Relaxed point defects in Sn3Ir2Te3 (R-3)

Each is one defect in a periodic cell, named by the atoms that it adds and removes. Nearby atoms may have rearranged, and its site needn't be the most stable one. Unless it was free, the lattice is the bulk crystal's, which may come from another functional.

One Sn vacancy (Ir16Sn23Te24, charge +2), loosely relaxed in r2SCAN+rVV10:
63
Lattice="-6.6188 -11.4641 0 -13.2376 0 0 0 -7.6428 -10.8278" pbc="T T T"
Sn -7.751 -13.329 -10.755
Sn -4.451 -11.474 -10.717
Sn -7.705 -9.608 -10.739
Sn -14.287 -10.725 -9.955
Sn -16.664 -18.457 -9.912
Sn -8.781 -16.644 -9.921
Ir -13.226 -15.278 -9.476
Ir -6.635 -15.278 -9.424
Ir -9.956 -9.545 -9.45
Ir -3.298 -9.521 -9.439
Te -4.328 -13.925 -9.169
Te -9.937 -12.205 -9.194
Te -5.626 -8.252 -9.176
Te -14.529 -17.15 -8.121
Te -10.985 -15.467 -8.095
Te -14.204 -13.22 -8.127
Te -12.247 -9.726 -8.112
Te -2.237 -7.432 -8.097
Te -11.955 -5.75 -8.099
Te -7.569 -14.516 -7.113
Te -3.332 -10.722 -7.074
Te -8.878 -9.008 -7.085
Ir -13.194 -7.718 -6.853
Ir -16.521 -13.37 -6.802
Ir -9.917 -13.385 -6.801
Ir -6.607 -7.618 -6.803
Sn -16.43 -15.907 -6.314
Sn -12.186 -12.217 -6.293
Sn -4.475 -6.25 -6.278
Sn -5.518 -13.333 -5.484
Sn -8.78 -11.429 -5.5
Sn -5.501 -9.589 -5.515
Sn -14.328 -9.543 -5.359
Sn -11.027 -7.709 -5.369
Sn -15.396 -12.836 -4.508
Sn -7.68 -6.922 -4.514
Sn -3.355 -3.188 -4.505
Ir -6.607 -11.439 -4.054
Ir -9.961 -5.734 -4.054
Ir -13.24 -11.478 -4.016
Ir -3.363 -5.74 -3.971
Te -12.338 -4.467 -3.878
Te -10.95 -10.112 -3.758
Te -16.499 -8.37 -3.747
Te -7.907 -13.307 -2.711
Te -17.59 -11.637 -2.691
Te -7.584 -9.389 -2.69
Te -5.615 -5.878 -2.71
Te -8.903 -3.645 -2.724
Te -5.31 -1.952 -2.727
Te -9.98 -6.904 -1.679
Te -14.235 -10.876 -1.64
Te -15.526 -5.178 -1.632
Ir -16.547 -9.56 -1.376
Ir -9.911 -9.543 -1.387
Ir -13.248 -3.817 -1.445
Ir -6.602 -3.829 -1.379
Sn -9.817 -12.086 -0.9
Sn -5.56 -8.372 -0.876
Sn -11.092 -2.446 -0.921
Sn -12.168 -9.515 -0.111
Sn -15.402 -7.613 -0.091
Sn -12.145 -5.772 -0.129

One Sn vacancy (Ir16Sn23Te24, charge +4), loosely relaxed in r2SCAN+rVV10:
63
Lattice="-6.6188 -11.4641 0 -13.2376 0 0 0 -7.6428 -10.8278" pbc="T T T"
Sn -7.716 -13.3 -10.727
Sn -4.473 -11.455 -10.71
Sn -7.679 -9.553 -10.733
Sn -16.697 -18.479 -9.964
Sn -8.773 -16.584 -9.968
Sn -14.264 -10.804 -9.907
Ir -6.617 -15.267 -9.452
Ir -13.196 -15.32 -9.36
Ir -9.925 -9.546 -9.423
Ir -3.249 -9.516 -9.44
Te -4.324 -13.92 -9.179
Te -9.896 -12.202 -9.164
Te -5.576 -8.192 -9.165
Te -1.993 -7.536 -8.423
Te -14.598 -17.182 -8.136
Te -14.217 -13.237 -8.095
Te -12.221 -9.762 -8.082
Te -11.933 -5.735 -8.122
Te -10.988 -15.589 -7.997
Te -7.6 -14.681 -7.073
Te -3.342 -10.709 -7.078
Te -8.916 -8.979 -7.059
Ir -9.955 -13.454 -6.826
Ir -16.534 -13.356 -6.805
Ir -13.266 -7.654 -6.835
Ir -6.712 -7.68 -6.846
Sn -16.442 -15.895 -6.294
Sn -12.182 -12.236 -6.277
Sn -5.55 -13.331 -5.518
Sn -8.795 -11.485 -5.517
Sn -5.558 -9.61 -5.55
Sn -14.324 -5.726 -5.351
Sn -14.355 -9.511 -5.324
Sn -11.109 -7.637 -5.303
Sn -15.412 -12.817 -4.493
Sn -7.703 -6.953 -4.529
Sn -3.371 -3.179 -4.468
Ir -6.624 -11.457 -4.064
Ir -13.23 -11.456 -4.018
Ir -9.93 -5.715 -4.015
Ir -3.288 -5.723 -3.929
Te -10.949 -10.104 -3.786
Te -3.274 -8.342 -3.784
Te -12.25 -4.415 -3.782
Te -7.892 -13.318 -2.689
Te -17.607 -11.633 -2.701
Te -7.612 -9.407 -2.699
Te -5.644 -5.844 -2.732
Te -8.888 -3.621 -2.707
Te -5.344 -1.956 -2.735
Te -14.245 -10.854 -1.642
Te -9.97 -6.883 -1.643
Te -15.526 -5.157 -1.646
Ir -16.563 -9.544 -1.409
Ir -9.946 -9.538 -1.4
Ir -13.248 -3.851 -1.389
Ir -6.621 -3.802 -1.355
Sn -9.873 -12.1 -0.958
Sn -5.578 -8.323 -0.927
Sn -11.079 -2.469 -0.896
Sn -12.172 -9.542 -0.079
Sn -15.403 -7.629 -0.072
Sn -12.113 -5.776 -0.049

One Sn vacancy (Ir16Sn23Te24, charge +1, atomic moments summing to 0.7 μB), loosely relaxed in r2SCAN+rVV10:
63
Lattice="-6.6188 -11.4641 0 -13.2376 0 0 0 -7.6428 -10.8278" pbc="T T T"
Sn -7.743 -13.325 -10.757
Sn -4.447 -11.475 -10.723
Sn -7.7 -9.597 -10.744
Sn -14.286 -10.723 -9.952
Sn -16.662 -18.448 -9.909
Sn -8.784 -16.64 -9.918
Ir -13.23 -15.277 -9.478
Ir -9.951 -9.536 -9.45
Ir -6.629 -15.275 -9.446
Ir -3.296 -9.522 -9.443
Te -4.333 -13.917 -9.168
Te -9.921 -12.194 -9.189
Te -5.624 -8.246 -9.184
Te -14.528 -17.145 -8.117
Te -10.977 -15.462 -8.103
Te -14.21 -13.223 -8.119
Te -12.245 -9.715 -8.109
Te -2.235 -7.43 -8.1
Te -11.959 -5.745 -8.096
Te -7.586 -14.535 -7.119
Te -3.337 -10.723 -7.074
Te -8.877 -9 -7.082
Ir -16.534 -13.373 -6.793
Ir -9.933 -13.368 -6.799
Ir -13.197 -7.712 -6.839
Ir -6.598 -7.618 -6.804
Sn -16.441 -15.908 -6.301
Sn -12.195 -12.208 -6.292
Sn -4.461 -6.249 -6.283
Sn -5.539 -13.397 -5.461
Sn -8.773 -11.427 -5.512
Sn -5.502 -9.595 -5.517
Sn -14.331 -9.536 -5.352
Sn -11.042 -7.691 -5.352
Sn -9.963 -14.648 -4.513
Sn -15.405 -12.832 -4.503
Sn -7.675 -6.913 -4.528
Ir -6.606 -11.45 -4.059
Ir -13.246 -11.475 -4.018
Ir -9.942 -5.733 -4.044
Ir -3.353 -5.733 -3.976
Te -12.414 -4.567 -3.893
Te -10.951 -10.105 -3.758
Te -16.5 -8.369 -3.749
Te -7.894 -13.32 -2.708
Te -17.59 -11.638 -2.694
Te -7.583 -9.391 -2.699
Te -5.614 -5.871 -2.722
Te -8.906 -3.645 -2.729
Te -5.306 -1.945 -2.728
Te -9.965 -6.899 -1.668
Te -14.231 -10.872 -1.638
Te -15.516 -5.175 -1.638
Ir -16.545 -9.558 -1.377
Ir -9.91 -9.546 -1.386
Ir -13.234 -3.812 -1.419
Ir -6.602 -3.823 -1.381
Sn -9.815 -12.091 -0.908
Sn -5.558 -8.373 -0.886
Sn -11.083 -2.453 -0.924
Sn -12.165 -9.518 -0.106
Sn -15.404 -7.608 -0.091
Sn -12.134 -5.771 -0.118

One Sn vacancy (Ir16Sn23Te24, charge +3, atomic moments summing to 0.7 μB), relaxed in r2SCAN+rVV10:
63
Lattice="-6.6188 -11.4641 0 -13.2376 0 0 0 -7.6428 -10.8278" pbc="T T T"
Sn -7.728 -13.3 -10.731
Sn -4.465 -11.457 -10.714
Sn -7.674 -9.554 -10.725
Sn -16.685 -18.473 -9.955
Sn -8.802 -16.563 -9.95
Sn -14.26 -10.809 -9.903
Ir -6.623 -15.261 -9.454
Ir -13.214 -15.311 -9.413
Ir -9.924 -9.547 -9.425
Ir -3.248 -9.518 -9.436
Te -4.32 -13.92 -9.175
Te -9.911 -12.22 -9.155
Te -5.58 -8.184 -9.174
Te -1.989 -7.531 -8.432
Te -18.556 -17.197 -8.128
Te -14.581 -17.171 -8.126
Te -14.204 -13.249 -8.091
Te -12.22 -9.758 -8.084
Te -10.997 -15.623 -7.975
Te -7.605 -14.677 -7.069
Te -3.34 -10.711 -7.071
Te -8.917 -8.982 -7.053
Ir -16.53 -13.358 -6.8
Ir -9.95 -13.445 -6.801
Ir -13.267 -7.652 -6.835
Ir -6.711 -7.676 -6.845
Sn -16.438 -15.899 -6.3
Sn -12.182 -12.24 -6.276
Sn -5.562 -9.613 -5.557
Sn -5.548 -13.336 -5.518
Sn -8.795 -11.474 -5.513
Sn -14.328 -5.724 -5.353
Sn -14.354 -9.514 -5.327
Sn -11.113 -7.632 -5.305
Sn -15.409 -12.819 -4.49
Sn -7.702 -6.949 -4.529
Sn -3.376 -3.178 -4.464
Ir -6.621 -11.461 -4.066
Ir -13.232 -11.459 -4.022
Ir -9.929 -5.712 -4.023
Ir -3.293 -5.723 -3.935
Te -10.955 -10.092 -3.782
Te -3.278 -8.346 -3.788
Te -12.25 -4.422 -3.778
Te -7.895 -13.321 -2.687
Te -17.607 -11.64 -2.694
Te -7.602 -9.407 -2.699
Te -5.645 -5.848 -2.728
Te -8.887 -3.623 -2.707
Te -5.335 -1.945 -2.719
Te -9.966 -6.889 -1.656
Te -15.524 -5.154 -1.655
Te -14.245 -10.853 -1.647
Ir -16.57 -9.55 -1.408
Ir -9.932 -9.54 -1.403
Ir -13.245 -3.846 -1.386
Ir -6.619 -3.802 -1.352
Sn -9.858 -12.094 -0.945
Sn -5.583 -8.336 -0.918
Sn -11.081 -2.469 -0.889
Sn -12.17 -9.512 -0.107
Sn -15.402 -7.634 -0.087
Sn -12.119 -5.793 -0.067

One Sn vacancy (Ir16Sn23Te24, charge -1, atomic moments summing to 0.7 μB), relaxed in r2SCAN+rVV10:
63
Lattice="-6.6188 -11.4641 0 -13.2376 0 0 0 -7.6428 -10.8278" pbc="T T T"
Sn -7.724 -13.332 -10.743
Sn -4.443 -11.491 -10.739
Sn -7.645 -9.547 -10.735
Sn -16.649 -18.453 -9.948
Sn -14.269 -10.742 -9.934
Sn -8.837 -16.661 -9.844
Ir -13.228 -15.283 -9.467
Ir -6.631 -15.292 -9.451
Ir -3.281 -9.564 -9.47
Ir -9.899 -9.538 -9.45
Te -4.34 -13.927 -9.181
Te -9.904 -12.226 -9.181
Te -5.572 -8.205 -9.182
Te -14.545 -17.149 -8.117
Te -14.204 -13.233 -8.113
Te -12.23 -9.701 -8.129
Te -2.281 -7.455 -8.111
Te -11.954 -5.771 -8.139
Te -11.033 -15.653 -7.913
Te -7.625 -14.682 -7.073
Te -3.336 -10.719 -7.083
Te -8.891 -8.977 -7.06
Ir -16.539 -13.378 -6.802
Ir -9.939 -13.388 -6.808
Ir -6.683 -7.655 -6.831
Ir -13.212 -7.645 -6.779
Sn -16.465 -15.924 -6.322
Sn -12.185 -12.199 -6.318
Sn -5.556 -13.358 -5.519
Sn -8.775 -11.458 -5.52
Sn -5.522 -9.586 -5.534
Sn -1.151 -5.781 -5.372
Sn -14.356 -9.499 -5.343
Sn -11.1 -7.643 -5.284
Sn -15.394 -12.821 -4.523
Sn -7.688 -6.931 -4.524
Sn -3.438 -3.216 -4.544
Ir -6.607 -11.458 -4.074
Ir -13.24 -11.459 -4.047
Ir -9.926 -5.716 -4.027
Ir -3.305 -5.717 -3.951
Te -10.943 -10.101 -3.76
Te -3.313 -8.34 -3.808
Te -12.272 -4.436 -3.784
Te -7.901 -13.335 -2.71
Te -17.583 -11.642 -2.71
Te -7.587 -9.41 -2.695
Te -5.649 -5.86 -2.743
Te -8.877 -3.625 -2.725
Te -5.319 -1.942 -2.726
Te -14.22 -10.833 -1.659
Te -9.946 -6.899 -1.649
Te -15.505 -5.163 -1.638
Ir -16.559 -9.542 -1.408
Ir -9.907 -9.549 -1.381
Ir -13.212 -3.811 -1.376
Ir -6.618 -3.815 -1.36
Sn -9.79 -12.091 -0.898
Sn -5.574 -8.352 -0.906
Sn -11.056 -2.46 -0.905
Sn -12.146 -9.493 -0.09
Sn -15.393 -7.612 -0.104
Sn -12.12 -5.783 -0.077

One Sn vacancy (Ir16Sn23Te24, charge -3, atomic moments summing to 0.7 μB), relaxed in r2SCAN+rVV10:
63
Lattice="-6.6188 -11.4641 0 -13.2376 0 0 0 -7.6428 -10.8278" pbc="T T T"
Sn -7.716 -13.332 -10.747
Sn -4.427 -11.499 -10.75
Sn -7.648 -9.558 -10.715
Sn -16.635 -18.453 -9.942
Sn -8.831 -16.651 -9.853
Sn -14.277 -10.733 -9.934
Ir -13.226 -15.286 -9.47
Ir -6.628 -15.289 -9.45
Ir -3.294 -9.563 -9.472
Ir -9.928 -9.547 -9.465
Te -4.341 -13.925 -9.175
Te -9.894 -12.217 -9.177
Te -5.586 -8.206 -9.151
Te -14.524 -17.154 -8.101
Te -14.201 -13.233 -8.111
Te -12.248 -9.697 -8.138
Te -2.275 -7.452 -8.136
Te -11.955 -5.774 -8.135
Te -11.013 -15.645 -7.952
Te -7.622 -14.674 -7.07
Te -3.346 -10.711 -7.078
Te -8.92 -9.014 -7.069
Ir -16.538 -13.374 -6.796
Ir -9.943 -13.39 -6.813
Ir -6.696 -7.672 -6.825
Ir -13.216 -7.647 -6.776
Sn -16.461 -15.923 -6.327
Sn -12.182 -12.189 -6.321
Sn -5.561 -13.351 -5.514
Sn -8.785 -11.463 -5.519
Sn -5.527 -9.555 -5.519
Sn -1.211 -5.808 -5.378
Sn -14.363 -9.488 -5.329
Sn -11.076 -7.662 -5.312
Sn -3.493 -3.297 -4.597
Sn -15.4 -12.813 -4.52
Sn -7.653 -6.906 -4.541
Ir -6.61 -11.453 -4.069
Ir -13.245 -11.458 -4.046
Ir -9.919 -5.719 -4.041
Ir -3.265 -5.716 -3.87
Te -10.949 -10.1 -3.756
Te -3.318 -8.319 -3.816
Te -12.28 -4.438 -3.791
Te -5.629 -5.853 -2.761
Te -7.899 -13.337 -2.706
Te -17.58 -11.625 -2.716
Te -7.587 -9.403 -2.695
Te -8.874 -3.628 -2.733
Te -5.319 -1.95 -2.736
Te -14.22 -10.835 -1.654
Te -9.946 -6.899 -1.661
Te -15.485 -5.166 -1.599
Ir -9.911 -9.553 -1.376
Ir -16.554 -9.536 -1.403
Ir -13.197 -3.803 -1.36
Ir -6.616 -3.814 -1.359
Sn -9.786 -12.097 -0.901
Sn -5.568 -8.332 -0.916
Sn -11.052 -2.445 -0.926
Sn -12.144 -9.51 -0.074
Sn -15.393 -7.608 -0.09
Sn -12.108 -5.78 -0.068

One Te vacancy (Ir16Sn24Te23, charge +2), relaxed in r2SCAN+rVV10:
63
Lattice="-6.6188 -11.4641 0 -13.2376 0 0 0 -7.6428 -10.8278" pbc="T T T"
Sn -7.716 -13.328 -10.732
Sn -4.442 -11.494 -10.738
Sn -7.686 -9.596 -10.711
Sn -14.268 -10.46 -10.113
Sn -8.751 -16.649 -9.934
Sn -10.037 -7.007 -9.92
Ir -13.198 -15.357 -9.482
Ir -3.296 -9.525 -9.473
Ir -6.601 -15.286 -9.443
Ir -9.944 -9.557 -9.442
Te -9.89 -12.208 -9.187
Te -5.624 -8.247 -9.174
Te -4.304 -13.899 -9.141
Te -14.51 -17.155 -8.092
Te -10.977 -15.492 -8.105
Te -12.292 -9.723 -8.147
Te -2.275 -7.442 -8.125
Te -11.951 -5.781 -8.126
Te -7.621 -14.688 -7.066
Te -16.48 -10.762 -7.107
Te -8.9 -8.994 -7.078
Ir -16.641 -13.376 -6.752
Ir -9.949 -13.38 -6.806
Ir -13.244 -7.66 -6.772
Ir -6.605 -7.652 -6.795
Sn -4.466 -6.278 -6.301
Sn -9.871 -4.46 -6.293
Sn -12.073 -12.117 -6.196
Sn -5.593 -13.399 -5.459
Sn -8.762 -11.419 -5.539
Sn -5.47 -9.618 -5.527
Sn -14.364 -9.496 -5.306
Sn -11.071 -7.67 -5.328
Sn -14.311 -5.782 -5.311
Sn -15.451 -12.831 -4.492
Sn -7.664 -6.93 -4.512
Sn -3.42 -3.195 -4.516
Ir -6.611 -11.46 -4.064
Ir -13.278 -11.478 -4.024
Ir -9.921 -5.744 -4.023
Ir -3.321 -5.73 -4.023
Te -10.963 -10.094 -3.763
Te -12.24 -4.457 -3.757
Te -16.527 -8.38 -3.749
Te -7.921 -13.332 -2.731
Te -17.594 -11.638 -2.679
Te -7.585 -9.408 -2.696
Te -5.646 -5.873 -2.716
Te -8.874 -3.65 -2.725
Te -5.342 -1.955 -2.716
Te -14.243 -10.859 -1.64
Te -9.98 -6.881 -1.629
Te -15.517 -5.185 -1.65
Ir -16.548 -9.548 -1.368
Ir -9.912 -9.543 -1.387
Ir -13.224 -3.803 -1.387
Ir -6.617 -3.82 -1.356
Sn -9.859 -12.095 -0.946
Sn -5.552 -8.343 -0.897
Sn -11.034 -2.473 -0.925
Sn -12.157 -9.564 -0.098
Sn -15.364 -7.62 -0.092
Sn -12.16 -5.759 -0.03

One Te vacancy (Ir16Sn24Te23, charge -2, atomic moments summing to 1.4 μB), relaxed in r2SCAN+rVV10:
63
Lattice="-6.6188 -11.4641 0 -13.2376 0 0 0 -7.6428 -10.8278" pbc="T T T"
Sn -12.235 -13.334 -10.74
Sn -7.734 -13.328 -10.72
Sn -4.436 -11.509 -10.72
Sn -7.679 -9.574 -10.729
Sn -14.231 -10.463 -10.052
Sn -16.626 -18.453 -9.915
Sn -8.777 -16.629 -9.926
Ir -13.205 -15.338 -9.466
Ir -3.292 -9.54 -9.46
Ir -6.608 -15.285 -9.439
Ir -9.931 -9.54 -9.447
Te -5.621 -8.251 -9.173
Te -17.505 -13.919 -9.139
Te -9.894 -12.193 -9.139
Te -14.516 -17.145 -8.09
Te -10.992 -15.473 -8.1
Te -12.268 -9.715 -8.125
Te -2.269 -7.444 -8.121
Te -11.929 -5.764 -8.121
Te -7.631 -14.688 -7.055
Te -16.46 -10.778 -7.099
Te -8.897 -9.005 -7.065
Ir -16.601 -13.373 -6.76
Ir -9.968 -13.383 -6.784
Ir -13.233 -7.637 -6.767
Ir -6.602 -7.65 -6.782
Sn -12.486 -12.455 -6.506
Sn -16.401 -15.894 -6.28
Sn -4.459 -6.275 -6.305
Sn -5.572 -13.341 -5.508
Sn -8.831 -11.445 -5.507
Sn -5.458 -9.63 -5.541
Sn -14.302 -9.53 -5.324
Sn -11.066 -7.669 -5.313
Sn -14.297 -5.749 -5.317
Sn -15.343 -12.869 -4.58
Sn -10.053 -14.648 -4.524
Sn -7.666 -6.946 -4.492
Ir -6.635 -11.441 -4.068
Ir -13.216 -11.5 -4.047
Ir -9.917 -5.738 -4.011
Ir -3.309 -5.725 -4.028
Te -10.961 -10.129 -3.785
Te -16.484 -8.388 -3.761
Te -12.239 -4.436 -3.745
Te -7.926 -13.322 -2.733
Te -17.594 -11.629 -2.694
Te -7.58 -9.392 -2.687
Te -5.634 -5.877 -2.71
Te -8.867 -3.639 -2.722
Te -5.33 -1.964 -2.725
Te -14.228 -10.88 -1.657
Te -15.504 -5.175 -1.653
Te -10.015 -6.866 -1.599
Ir -16.534 -9.541 -1.364
Ir -9.912 -9.54 -1.395
Ir -13.227 -3.779 -1.374
Ir -6.612 -3.823 -1.341
Sn -9.871 -12.087 -0.93
Sn -5.544 -8.353 -0.882
Sn -11.044 -2.436 -0.923
Sn -12.174 -9.512 -0.119
Sn -15.368 -7.6 -0.05

One Te vacancy (Ir16Sn24Te23, charge -4, atomic moments summing to 1.4 μB), relaxed in r2SCAN+rVV10:
63
Lattice="-6.6188 -11.4641 0 -13.2376 0 0 0 -7.6428 -10.8278" pbc="T T T"
Sn -12.282 -13.314 -10.715
Sn -7.741 -13.326 -10.73
Sn -4.44 -11.501 -10.714
Sn -7.681 -9.565 -10.734
Sn -16.616 -18.435 -9.912
Sn -8.779 -16.622 -9.926
Sn -14.275 -10.806 -9.875
Ir -13.177 -15.373 -9.504
Ir -3.294 -9.546 -9.453
Ir -6.605 -15.275 -9.445
Ir -9.926 -9.522 -9.444
Te -5.62 -8.265 -9.174
Te -17.492 -13.905 -9.127
Te -9.896 -12.178 -9.145
Te -14.502 -17.124 -8.101
Te -11 -15.462 -8.109
Te -12.265 -9.686 -8.145
Te -2.248 -7.456 -8.142
Te -11.917 -5.745 -8.122
Te -7.642 -14.698 -7.054
Te -16.475 -10.791 -7.092
Te -8.89 -8.994 -7.065
Ir -9.962 -13.374 -6.792
Ir -13.22 -7.622 -6.768
Ir -6.6 -7.64 -6.781
Ir -16.671 -13.361 -6.74
Sn -12.46 -12.392 -6.542
Sn -16.361 -15.856 -6.264
Sn -4.445 -6.276 -6.325
Sn -5.609 -13.343 -5.486
Sn -8.832 -11.439 -5.504
Sn -5.458 -9.631 -5.535
Sn -14.302 -9.534 -5.348
Sn -11.062 -7.651 -5.311
Sn -14.294 -5.745 -5.318
Sn -15.292 -12.915 -4.649
Sn -10.05 -14.64 -4.528
Sn -7.664 -6.925 -4.5
Ir -13.214 -11.494 -4.063
Ir -6.656 -11.435 -4.052
Ir -9.914 -5.726 -4.011
Ir -3.311 -5.722 -4.039
Te -10.962 -10.123 -3.786
Te -16.472 -8.387 -3.769
Te -12.25 -4.443 -3.75
Te -7.927 -13.328 -2.716
Te -17.601 -11.629 -2.691
Te -7.575 -9.373 -2.68
Te -5.634 -5.86 -2.72
Te -8.879 -3.617 -2.709
Te -5.322 -1.956 -2.725
Te -14.239 -10.899 -1.679
Te -15.507 -5.174 -1.659
Te -10.021 -6.871 -1.596
Ir -9.903 -9.56 -1.397
Ir -16.533 -9.534 -1.369
Ir -13.241 -3.773 -1.392
Ir -6.612 -3.818 -1.339
Sn -5.534 -8.335 -0.883
Sn -11.106 -2.402 -0.89
Sn -3.198 -0.637 -0.898
Sn -12.175 -9.54 -0.146
Sn -15.349 -7.598 -0.054

One Te vacancy (Ir16Sn24Te23, charge +1, atomic moments summing to 0.6 μB), relaxed in r2SCAN+rVV10:
63
Lattice="-6.6188 -11.4641 0 -13.2376 0 0 0 -7.6428 -10.8278" pbc="T T T"
Sn -12.186 -13.379 -10.824
Sn -7.725 -13.333 -10.734
Sn -4.438 -11.502 -10.73
Sn -7.683 -9.586 -10.716
Sn -14.268 -10.479 -10.099
Sn -8.763 -16.644 -9.933
Sn -10.036 -7.004 -9.924
Ir -13.215 -15.328 -9.453
Ir -3.298 -9.53 -9.466
Ir -6.61 -15.284 -9.44
Ir -9.943 -9.555 -9.442
Te -17.522 -13.92 -9.151
Te -9.89 -12.205 -9.179
Te -5.625 -8.239 -9.173
Te -14.525 -17.167 -8.096
Te -10.983 -15.488 -8.099
Te -12.289 -9.731 -8.142
Te -2.275 -7.443 -8.124
Te -11.953 -5.78 -8.127
Te -7.614 -14.679 -7.058
Te -16.486 -10.766 -7.104
Te -8.903 -9.002 -7.07
Ir -16.587 -13.384 -6.77
Ir -9.954 -13.386 -6.805
Ir -13.242 -7.662 -6.77
Ir -6.609 -7.655 -6.788
Sn -12.152 -12.18 -6.255
Sn -4.468 -6.282 -6.303
Sn -9.831 -4.463 -6.303
Sn -5.556 -13.363 -5.493
Sn -8.774 -11.432 -5.535
Sn -5.47 -9.623 -5.536
Sn -14.358 -9.504 -5.307
Sn -11.07 -7.668 -5.322
Sn -14.307 -5.776 -5.312
Sn -15.415 -12.847 -4.516
Sn -7.666 -6.949 -4.496
Sn -3.42 -3.189 -4.514
Ir -6.613 -11.457 -4.069
Ir -13.264 -11.482 -4.027
Ir -9.916 -5.739 -4.023
Ir -3.32 -5.727 -4.027
Te -10.957 -10.107 -3.776
Te -16.521 -8.379 -3.755
Te -12.235 -4.441 -3.769
Te -7.926 -13.327 -2.731
Te -17.591 -11.635 -2.685
Te -7.586 -9.417 -2.684
Te -5.641 -5.874 -2.71
Te -8.868 -3.647 -2.72
Te -5.341 -1.959 -2.712
Te -15.514 -5.182 -1.656
Te -14.235 -10.853 -1.643
Te -9.997 -6.876 -1.627
Ir -16.545 -9.543 -1.371
Ir -9.923 -9.538 -1.388
Ir -13.223 -3.798 -1.393
Ir -6.615 -3.822 -1.345
Sn -9.865 -12.09 -0.936
Sn -5.557 -8.352 -0.89
Sn -11.038 -2.462 -0.926
Sn -12.168 -9.522 -0.092
Sn -15.374 -7.608 -0.074

One Te vacancy (Ir16Sn24Te23, charge -1, atomic moments summing to 0.7 μB), loosely relaxed in r2SCAN+rVV10:
63
Lattice="-6.6188 -11.4641 0 -13.2376 0 0 0 -7.6428 -10.8278" pbc="T T T"
Sn -12.215 -13.344 -10.767
Sn -7.732 -13.332 -10.727
Sn -4.439 -11.507 -10.72
Sn -7.681 -9.579 -10.725
Sn -14.241 -10.47 -10.067
Sn -16.632 -18.455 -9.913
Sn -8.772 -16.632 -9.928
Ir -13.192 -15.333 -9.468
Ir -3.292 -9.538 -9.463
Ir -6.607 -15.282 -9.435
Ir -9.939 -9.544 -9.441
Te -9.892 -12.197 -9.154
Te -5.618 -8.244 -9.177
Te -17.511 -13.911 -9.127
Te -14.508 -17.143 -8.095
Te -10.981 -15.48 -8.105
Te -12.277 -9.738 -8.116
Te -2.268 -7.446 -8.121
Te -11.937 -5.77 -8.122
Te -7.637 -14.676 -7.054
Te -16.458 -10.766 -7.097
Te -8.898 -9.002 -7.065
Ir -16.59 -13.365 -6.752
Ir -9.983 -13.386 -6.794
Ir -6.604 -7.651 -6.786
Ir -13.233 -7.648 -6.767
Sn -12.447 -12.429 -6.445
Sn -16.413 -15.896 -6.285
Sn -4.46 -6.279 -6.305
Sn -5.572 -13.341 -5.515
Sn -8.822 -11.443 -5.516
Sn -5.462 -9.627 -5.543
Sn -14.318 -9.517 -5.311
Sn -11.067 -7.672 -5.311
Sn -14.3 -5.76 -5.313
Sn -15.366 -12.854 -4.552
Sn -10.052 -14.653 -4.522
Sn -7.669 -6.949 -4.495
Ir -6.631 -11.446 -4.073
Ir -13.23 -11.494 -4.043
Ir -9.919 -5.737 -4.016
Ir -3.312 -5.727 -4.027
Te -10.957 -10.129 -3.781
Te -16.498 -8.386 -3.756
Te -12.238 -4.429 -3.756
Te -7.928 -13.325 -2.738
Te -17.597 -11.628 -2.687
Te -7.576 -9.401 -2.685
Te -5.636 -5.876 -2.711
Te -8.867 -3.641 -2.723
Te -5.333 -1.962 -2.719
Te -14.226 -10.872 -1.658
Te -15.507 -5.177 -1.652
Te -10.004 -6.871 -1.61
Ir -16.53 -9.54 -1.361
Ir -9.909 -9.543 -1.395
Ir -13.224 -3.782 -1.383
Ir -6.613 -3.823 -1.342
Sn -9.869 -12.09 -0.934
Sn -5.539 -8.346 -0.88
Sn -11.043 -2.441 -0.923
Sn -12.172 -9.511 -0.125
Sn -15.357 -7.601 -0.055

One Te vacancy (Ir16Sn24Te23, charge -3, atomic moments summing to 2.1 μB), relaxed in r2SCAN+rVV10:
63
Lattice="-6.6188 -11.4641 0 -13.2376 0 0 0 -7.6428 -10.8278" pbc="T T T"
Sn -12.247 -13.34 -10.756
Sn -7.744 -13.322 -10.729
Sn -4.442 -11.491 -10.722
Sn -7.68 -9.561 -10.731
Sn -16.625 -18.443 -9.919
Sn -8.777 -16.626 -9.925
Sn -14.281 -10.782 -9.888
Ir -13.198 -15.35 -9.471
Ir -3.299 -9.537 -9.459
Ir -6.608 -15.274 -9.446
Ir -9.926 -9.526 -9.44
Te -5.624 -8.251 -9.171
Te -17.502 -13.905 -9.147
Te -9.902 -12.182 -9.146
Te -14.517 -17.141 -8.09
Te -10.991 -15.465 -8.101
Te -12.271 -9.698 -8.14
Te -2.252 -7.455 -8.14
Te -11.927 -5.753 -8.129
Te -7.631 -14.682 -7.059
Te -16.481 -10.768 -7.092
Te -8.895 -8.998 -7.058
Ir -16.605 -13.367 -6.762
Ir -9.965 -13.374 -6.79
Ir -13.224 -7.625 -6.769
Ir -6.601 -7.644 -6.779
Sn -12.481 -12.411 -6.536
Sn -16.396 -15.886 -6.283
Sn -4.445 -6.278 -6.32
Sn -5.571 -13.349 -5.501
Sn -8.832 -11.443 -5.502
Sn -5.463 -9.628 -5.537
Sn -14.297 -9.528 -5.34
Sn -11.062 -7.663 -5.311
Sn -14.294 -5.742 -5.319
Sn -15.331 -12.877 -4.592
Sn -10.049 -14.635 -4.522
Sn -7.659 -6.934 -4.493
Ir -13.216 -11.494 -4.058
Ir -6.637 -11.446 -4.068
Ir -9.909 -5.731 -4.017
Ir -3.31 -5.718 -4.037
Te -10.962 -10.128 -3.781
Te -16.478 -8.381 -3.77
Te -12.237 -4.438 -3.754
Te -7.916 -13.329 -2.715
Te -17.595 -11.628 -2.692
Te -7.573 -9.392 -2.686
Te -5.633 -5.861 -2.716
Te -8.881 -3.623 -2.71
Te -5.325 -1.953 -2.722
Te -14.234 -10.882 -1.67
Te -15.506 -5.172 -1.659
Te -10.02 -6.874 -1.609
Ir -9.905 -9.552 -1.393
Ir -16.534 -9.532 -1.37
Ir -13.23 -3.783 -1.388
Ir -6.616 -3.815 -1.341
Sn -9.818 -12.095 -0.904
Sn -5.542 -8.339 -0.889
Sn -11.093 -2.413 -0.891
Sn -12.172 -9.527 -0.125
Sn -15.363 -7.596 -0.052
